Relaxed structures: P-6m2 InSe(0001) on P-3m1 MgAl2C2(0001)

3 cells of InSe(0001) on 4 of MgAl2C2(0001), with [1-100] along [11-20]; the film is strained by −3.5% and −3.5% in the plane and +2.3% along its normal. The learned potential PET-MAD placed the film on the substrate, for up to three pairs of terminations. DFT then relaxed up to 6 Å on each side of the interface, with the rest of the substrate held and the rest of the film rigid, and the same atoms of each slab alone.

The interface (32 Al, 32 C, 24 In, 16 Mg and 24 Se atoms), relaxed in r2SCAN+rVV10:
128
Lattice="6.7324 0 0 -3.3662 5.8304 0 0 0 69.12" pbc="T T F"
Al 1.682 0.975 6.813
Al 5.049 0.975 6.813
Al -0.001 3.891 6.813
Al 3.366 3.891 6.813
C 0 1.946 7.245
C 3.366 1.946 7.245
C -1.683 4.861 7.245
C 1.683 4.861 7.245
Mg 0.001 0.004 8.83
Mg 3.367 0.004 8.83
Mg -1.682 2.919 8.83
Mg 1.684 2.919 8.83
C 1.684 0.973 10.386
C 5.05 0.973 10.386
C 0.001 3.888 10.386
C 3.367 3.888 10.386
Al -0.001 1.945 10.848
Al 3.366 1.945 10.848
Al -1.684 4.86 10.848
Al 1.683 4.86 10.848
Al 1.683 0.972 12.579
Al 5.049 0.972 12.579
Al 0 3.887 12.579
Al 3.366 3.887 12.579
C 0 1.944 13.044
C 3.366 1.944 13.044
C -1.683 4.859 13.044
C 1.683 4.859 13.044
Mg 0 0 14.597
Mg 3.366 0 14.597
Mg -1.683 2.915 14.597
Mg 1.683 2.915 14.597
C 1.683 0.972 16.151
C 5.049 0.972 16.151
C 0 3.887 16.151
C 3.366 3.887 16.151
Al 0 1.944 16.615
Al 3.366 1.944 16.615
Al -1.683 4.859 16.615
Al 1.683 4.859 16.615
Al 1.683 0.972 18.339
Al 5.049 0.972 18.339
Al 0 3.887 18.339
Al 3.366 3.887 18.339
C 0 1.944 18.804
C 3.366 1.944 18.804
C -1.683 4.859 18.804
C 1.683 4.859 18.804
Mg 0 0 20.358
Mg 3.366 0 20.358
Mg -1.683 2.915 20.358
Mg 1.683 2.915 20.358
C 1.683 0.972 21.911
C 5.049 0.972 21.911
C 0 3.887 21.911
C 3.366 3.887 21.911
Al 0 1.944 22.375
Al 3.366 1.944 22.375
Al -1.683 4.859 22.375
Al 1.683 4.859 22.375
Al 1.683 0.973 24.106
Al 5.048 0.97 24.106
Al 0 3.887 24.099
Al 3.368 3.887 24.106
C -0.001 1.945 24.564
C 3.366 1.943 24.562
C -1.682 4.858 24.564
C 1.682 4.858 24.564
Mg -1.667 2.908 26.123
Mg 1.681 2.932 26.123
Mg -0.012 5.82 26.123
Mg 3.366 5.83 26.133
C 1.691 0.953 27.683
C 5.061 0.987 27.684
C 0.001 3.886 27.708
C 3.347 3.889 27.684
Al 0.017 1.943 28.14
Al 3.367 1.943 28.097
Al -1.69 4.843 28.139
Al 1.675 4.872 28.141
Se 1.092 1.942 31.061
Se -2.211 3.885 31.061
Se 1.124 5.777 31.061
In 3.368 1.926 32.398
In 3.368 5.811 32.425
In 0.002 3.869 32.465
In 3.367 1.925 35.199
In 0.001 3.868 35.219
In 3.368 5.812 35.205
Se 1.123 1.925 36.548
Se 4.49 3.868 36.548
Se 1.123 5.812 36.548
Se 3.372 1.937 39.72
Se 0.006 3.881 39.72
Se -3.361 5.824 39.72
In -1.117 1.937 41.061
In 2.249 3.88 41.061
In -1.117 5.824 41.061
In 5.609 1.928 43.841
In 2.243 3.871 43.841
In -1.124 5.815 43.841
Se 3.365 1.928 45.184
Se -0.001 3.872 45.184
Se 3.365 5.815 45.184
Se 1.119 1.928 48.361
Se 4.485 3.872 48.361
Se 1.119 5.815 48.361
In 3.364 1.928 49.702
In -0.002 3.871 49.702
In 3.364 5.815 49.702
In 3.367 1.924 52.483
In 0.001 3.867 52.483
In 3.367 5.811 52.483
Se 1.123 1.925 53.827
Se 4.49 3.868 53.827
Se 1.123 5.812 53.827
Se 3.372 1.937 56.998
Se 0.006 3.881 56.998
Se -3.361 5.824 56.998
In -1.117 1.937 58.339
In 2.249 3.88 58.339
In -1.117 5.824 58.339
In -1.105 1.933 61.118
In 2.261 3.876 61.118
In -1.105 5.82 61.118
Se 3.385 1.931 62.46
Se 0.018 3.875 62.46
Se -3.348 5.818 62.46

The strained slab of P-6m2 InSe(0001) alone (24 In and 24 Se atoms), relaxed in r2SCAN+rVV10:
48
Lattice="6.7324 0 0 -3.3662 5.8304 0 0 0 44.8" pbc="T T F"
Se 1.127 1.93 6.713
Se 4.493 3.873 6.714
Se 1.127 5.816 6.713
In 3.371 1.93 8.056
In 0.004 3.873 8.057
In 3.37 5.818 8.057
In 3.364 1.934 10.836
In -0.003 3.878 10.836
In 3.362 5.821 10.837
Se 1.118 1.935 12.175
Se 4.485 3.879 12.175
Se 1.118 5.822 12.175
Se 0.001 0.004 15.347
Se 3.367 1.948 15.347
Se 0.001 3.891 15.347
In 2.244 0.004 16.688
In -1.122 1.947 16.688
In 2.244 3.891 16.688
In 5.604 1.938 19.468
In 2.238 3.882 19.468
In -1.129 5.825 19.468
Se 3.36 1.939 20.811
Se -0.006 3.882 20.811
Se 3.36 5.826 20.811
Se 1.114 1.939 23.988
Se 4.48 3.882 23.988
Se 1.114 5.826 23.988
In 3.359 1.938 25.329
In -0.008 3.882 25.329
In 3.359 5.825 25.329
In 3.362 1.934 28.11
In -0.004 3.878 28.11
In 3.362 5.821 28.11
Se 1.118 1.935 29.453
Se 4.485 3.879 29.453
Se 1.118 5.822 29.453
Se 0.001 0.004 32.625
Se 3.367 1.948 32.625
Se 0.001 3.891 32.625
In 2.244 0.004 33.966
In -1.122 1.947 33.966
In 2.244 3.891 33.966
In 2.256 0 36.744
In -1.11 1.943 36.744
In 2.256 3.887 36.744
Se 3.38 1.942 38.087
Se 0.013 3.885 38.087
Se -3.353 5.829 38.087
